Relaxed point defects in Sc6Sb5Te (C2/m)

Each is one defect in a periodic cell, named by the atoms that it adds and removes. Nearby atoms may have rearranged, and its site needn't be the most stable one. Unless it was free, the lattice is the bulk crystal's, which may come from another functional.

One interstitial S atom (SSb30Sc36Te6), relaxed in r2SCAN+rVV10 with the lattice free:
73
Lattice="0 -12.4773 0 8.4344 -18.7159 6.7937 3.6286 -18.7159 20.372" pbc="T T T"
Sc 1.154 -14.537 1.671
Sc 1.154 -10.419 1.671
Sc 1.253 -6.239 1.675
Sb 2.416 -16.623 3.378
Sb 2.416 -8.333 3.378
Te 2.818 -12.478 3.542
Sc 3.592 -18.717 5.087
Sc 3.708 -14.663 5.149
Sc 3.708 -10.293 5.149
Sb 4.854 -24.955 6.759
Sb 4.857 -20.727 6.812
Sb 1.264 -18.717 6.823
Sb 4.857 -16.706 6.812
Sb 1.23 -14.522 6.769
Sb 1.23 -10.434 6.769
Sc 5.999 -27.03 8.428
Sc 5.999 -22.88 8.428
Sc 2.495 -12.478 8.441
Sc 2.413 -20.854 8.464
Sc 6.169 -18.717 8.518
Sc 2.413 -16.579 8.464
S 8.493 -31.194 9.322
Te 7.249 -24.955 10.189
Sb 3.618 -22.889 10.183
Te 3.632 -18.717 10.175
Sb 3.618 -14.544 10.183
Sb 7.09 -28.855 10.294
Sb 7.09 -21.056 10.294
Sc 8.404 -31.194 11.809
Sc 8.501 -27.023 11.942
Sc 4.809 -24.955 11.89
Sc 8.501 -22.887 11.942
Sc 4.8 -20.843 11.943
Sc 4.8 -16.591 11.943
Sb 2.462 -24.955 13.544
Sb 6.057 -31.194 13.565
Sb 6.046 -26.994 13.583
Sb 6.046 -22.916 13.583
Sc 7.234 -33.317 15.235
Sc 7.234 -29.071 15.235
Sc 3.629 -27.072 15.237
Sc 3.629 -22.838 15.237
Sc 3.687 -18.717 15.224
Sc 7.303 -24.955 15.254
Te 8.479 -31.194 16.935
Sb 4.855 -29.105 16.937
Sb 4.855 -20.805 16.937
Sb 8.457 -35.347 16.969
Sb 8.457 -27.04 16.969
Te 4.854 -24.955 16.961
Sc 6.06 -31.194 18.624
Sc 9.609 -37.433 18.686
Sc 9.674 -33.308 18.684
Sc 9.674 -29.08 18.684
Sc 6.065 -27.071 18.68
Sc 6.065 -22.84 18.68
Sb 3.621 -18.717 20.025
Sb 10.831 -39.49 20.381
Sb 10.831 -35.375 20.381
Sb 7.242 -33.25 20.356
Sb 7.242 -29.138 20.356
Sb 3.65 -27.016 20.362
Sb 7.24 -24.955 20.357
Sb 3.65 -22.895 20.362
Sc 8.417 -39.551 22.042
Sc 8.417 -35.314 22.042
Sc 8.556 -31.194 21.99
Sb 9.688 -41.602 23.732
Te 9.655 -37.433 23.72
Sb 9.688 -33.263 23.732
Sc 10.871 -39.589 25.431
Sc 10.871 -35.276 25.431
Sc 10.867 -43.671 25.474
